Relaxed surfaces of As3RbCd2Hg2 (Pmmm)

Miller indices refer to the conventional cell with roughly a = 4.4 Å, b = 4.6 Å, c = 10.6 Å. A slab's termination, or an adsorbate's site, needn't be the most stable one. Unless it was free, the lattice is the bulk crystal's, which may come from another functional.

A (001) slab (12 As, 8 Cd, 8 Hg and 4 Rb atoms), relaxed in r2SCAN+rVV10:
32
Lattice="6.3451 0 0 0.0139 6.3451 0 0 0 36.8848" pbc="T T F"
Rb 0 0 8.291
As 3.173 0 9.764
As 0.007 3.173 9.764
Hg 4.526 1.823 11.183
Hg 1.833 4.523 11.183
Cd 1.469 1.466 11.363
Cd 4.89 4.879 11.363
As 0 0 13.099
As 3.18 3.173 13.134
Cd 1.74 1.736 14.934
Cd 4.619 4.609 14.934
Hg 4.968 1.38 14.986
Hg 1.391 4.965 14.986
As 3.173 0 16.475
As 0.007 3.173 16.475
Rb 3.18 3.173 18.417
Rb 0 0 18.468
As 3.173 0 20.409
As 0.007 3.173 20.409
Hg 4.557 1.793 21.899
Hg 1.802 4.553 21.899
Cd 1.44 1.437 21.951
Cd 4.919 4.908 21.951
As 0 0 23.751
As 3.18 3.173 23.786
Cd 1.71 1.706 25.522
Cd 4.649 4.639 25.522
Hg 4.998 1.35 25.701
Hg 1.361 4.995 25.701
As 3.173 0 27.121
As 0.007 3.173 27.121
Rb 3.18 3.173 28.594

A (001) slab (6 As, 4 Cd, 4 Hg and 2 Rb atoms), relaxed in r2SCAN+rVV10 with the first 8 atoms held:
16
Lattice="4.4818 0 0 0 4.4916 0 0 0 34.9658" pbc="T T F"
Cd 0 2.246 13.028
Hg 2.241 0 13.113
As 2.241 2.246 14.604
Rb 0 0 16.523
As 2.241 2.246 18.442
Hg 2.241 0 19.934
Cd 0 2.246 20.019
As 0 0 21.77
As 2.241 2.246 7.991
Hg 2.241 0 9.315
Cd 0 2.246 9.506
As 0 0 11.342
Hg 2.241 0 23.453
Cd 0 2.246 23.469
As 2.241 2.246 25.102
Rb 0 0 26.478

A (012) slab (12 As, 8 Cd, 8 Hg and 4 Rb atoms), relaxed in r2SCAN+rVV10 with the first 14 atoms held:
32
Lattice="4.4818 0 0 0 13.8126 0 0 0 28.5237" pbc="T T F"
Cd 0 5.973 11.989
As 2.241 12.751 12.098
Rb 0 1.857 12.556
As 0 8.763 12.556
As 2.241 4.775 13.014
Cd 0 11.554 13.123
Hg 2.241 7.369 13.75
Hg 2.241 13.079 14.774
Cd 0 8.894 15.401
As 2.241 1.86 15.51
Rb 0 4.778 15.968
As 0 11.685 15.968
As 2.241 7.697 16.426
Cd 0 0.663 16.535
Cd 0 3.345 8.348
As 2.241 9.976 8.65
As 2.241 2.048 8.784
Hg 2.241 7.127 8.825
As 0 5.883 9.221
Rb 0 12.898 9.197
Cd 0 8.939 9.617
Hg 2.241 3.774 10.653
Hg 2.241 10.159 11.348
Hg 2.241 10.289 17.175
Hg 2.241 2.862 17.871
Cd 0 11.509 18.907
As 0 0.753 19.303
Rb 0 7.55 19.326
As 2.241 4.587 19.74
Hg 2.241 13.321 19.699
As 2.241 10.472 19.874
Cd 0 3.29 20.175

A (013) slab (24 As, 16 Cd, 16 Hg and 8 Rb atoms), relaxed in r2SCAN+rVV10 with the first 22 atoms held:
64
Lattice="8.9636 0 0 0 17.0781 0 0 0 27.0756" pbc="T T F"
Cd 0 11.328 12.16
Cd 4.482 11.328 12.16
As 0 14.176 12.158
As 4.482 14.176 12.158
Cd 0 17.023 12.156
Cd 4.482 17.023 12.156
As 2.241 10.36 13.403
As 6.723 10.36 13.403
Hg 2.241 1.769 13.469
Hg 6.723 1.769 13.469
Rb 0 7.409 13.538
Rb 4.482 7.409 13.538
Hg 2.241 13.048 13.607
Hg 6.723 13.048 13.607
As 2.241 4.458 13.672
As 6.723 4.458 13.672
As 0 0.642 14.918
As 4.482 0.642 14.918
Cd 0 3.489 14.916
Cd 4.482 3.489 14.916
Cd 0 14.872 14.919
Cd 4.482 14.872 14.919
As 2.449 14.486 8.048
As 6.514 14.486 8.048
Rb 4.482 0.167 8.286
Cd 0 13.917 8.423
Hg 2.218 11.785 8.88
Hg 6.745 11.785 8.88
Cd 4.482 7.925 9.161
Cd 0 8.017 9.158
As 4.482 10.594 9.478
As 0 10.655 9.492
Cd 4.482 13.552 9.566
As 2.222 6.785 9.841
As 6.741 6.785 9.841
Hg 1.947 15.356 10.524
Hg 7.017 15.356 10.524
As 2.258 0.988 10.923
As 6.705 0.988 10.923
Rb 0 3.944 10.858
Rb 4.482 4.054 10.956
Hg 2.25 8.873 11.308
Hg 6.714 8.873 11.308
Hg 2.232 5.944 15.768
Hg 6.732 5.944 15.768
Rb 0 10.763 16.12
Rb 4.482 10.873 16.218
As 2.223 13.83 16.153
As 6.74 13.83 16.153
Hg 2.535 16.539 16.552
Hg 6.429 16.539 16.552
As 2.259 8.032 17.235
As 6.704 8.032 17.235
Cd 0 1.265 17.509
As 0 4.224 17.597
As 4.482 4.162 17.584
Cd 4.482 6.8 17.918
Cd 0 6.892 17.915
Hg 2.264 3.032 18.195
Hg 6.7 3.032 18.195
Cd 4.482 0.9 18.652
Rb 0 14.65 18.79
As 2.033 0.331 19.027
As 6.931 0.331 19.027

A (011) slab (18 As, 12 Cd, 12 Hg and 6 Rb atoms), relaxed in r2SCAN+rVV10 with the first 18 atoms held:
48
Lattice="8.9636 0 0 0 11.4134 0 0 0 28.2875" pbc="T T F"
Rb 0 8.358 12.079
Rb 4.482 8.358 12.079
Cd 0 1.042 12.768
Cd 4.482 1.042 12.768
Hg 2.241 5.223 13.421
Hg 6.723 5.223 13.421
As 2.241 11.006 13.389
As 6.723 11.006 13.389
As 0 3.535 14.144
As 4.482 3.535 14.144
Hg 2.241 1.848 14.866
Hg 6.723 1.848 14.866
As 2.241 7.478 14.899
As 6.723 7.478 14.899
Cd 0 6.029 15.519
Cd 4.482 6.029 15.519
Rb 0 10.126 16.208
Rb 4.482 10.126 16.208
Rb 0 6.98 8.27
As 2.216 9.728 8.526
As 6.747 9.728 8.526
Cd 4.482 10.994 8.476
Cd 0 11.102 8.455
As 0 1.814 10.076
As 4.482 1.76 10.079
Hg 2.256 3.064 10.095
Hg 6.707 3.064 10.095
As 2.232 5.844 10.796
As 6.732 5.844 10.796
Hg 2.213 10.774 10.833
Hg 6.75 10.774 10.833
Cd 4.482 4.527 11.382
Cd 0 4.477 11.464
Cd 4.482 2.593 16.823
Cd 0 2.544 16.905
As 2.25 1.227 17.491
As 6.713 1.227 17.491
Hg 2.268 7.71 17.454
Hg 6.695 7.71 17.454
Hg 2.225 4.007 18.192
Hg 6.738 4.007 18.192
As 0 5.31 18.208
As 4.482 5.257 18.212
Cd 4.482 7.381 19.833
Cd 0 7.49 19.812
As 2.265 8.756 19.762
As 6.698 8.756 19.762
Rb 4.482 0.09 20.017

A (103) slab (24 As, 16 Cd, 16 Hg and 8 Rb atoms), relaxed in r2SCAN+rVV10 with the first 22 atoms held:
64
Lattice="8.9832 0 0 0 17.0549 0 0 0 26.9324" pbc="T T F"
Hg 0 3.559 12.019
Hg 4.492 3.559 12.019
As 0 6.455 12.088
As 4.492 6.455 12.088
Hg 0 9.351 12.156
Hg 4.492 9.351 12.156
As 2.246 10.269 13.332
As 6.737 10.269 13.332
Cd 2.246 1.845 13.465
Cd 6.737 1.845 13.465
Cd 2.246 7.532 13.468
Cd 6.737 7.532 13.468
Rb 0 13.216 13.466
Rb 4.492 13.216 13.466
As 2.246 16.163 13.6
As 6.737 16.163 13.6
Hg 0 0.026 14.776
Hg 4.492 0.026 14.776
As 0 2.922 14.845
As 4.492 2.922 14.845
Hg 0 5.818 14.913
Hg 4.492 5.818 14.913
As 1.982 6.238 7.997
As 7.001 6.238 7.997
Rb 0 3.47 8.182
Hg 4.492 6.181 8.167
Cd 2.386 8.799 8.542
Cd 6.598 8.799 8.542
As 0 10.234 9.064
Hg 4.492 12.685 9.335
As 4.492 10.026 9.396
Hg 0 13.518 9.506
Hg 0 7.588 9.714
As 2.365 13.883 10.317
As 6.618 13.883 10.317
Cd 2.366 5.444 10.579
Cd 6.617 5.444 10.579
As 2.247 2.669 10.834
As 6.736 2.669 10.834
Cd 1.993 11.288 10.824
Cd 6.99 11.288 10.824
Rb 4.492 16.762 10.78
Rb 0 16.816 10.973
Rb 4.492 9.616 15.959
As 2.245 6.708 16.099
As 6.739 6.708 16.099
Cd 2.499 15.144 16.108
Cd 6.485 15.144 16.108
Rb 0 9.67 16.153
Cd 2.125 3.932 16.353
Cd 6.858 3.932 16.353
As 2.127 12.549 16.616
As 6.857 12.549 16.616
Hg 4.492 1.789 17.219
Hg 4.492 12.914 17.427
As 0 16.406 17.536
Hg 0 13.747 17.597
As 4.492 16.198 17.868
Cd 2.106 0.578 18.39
Cd 6.877 0.578 18.39
Hg 0 3.195 18.766
Rb 4.492 5.907 18.75
As 2.51 3.139 18.935
As 6.474 3.139 18.935
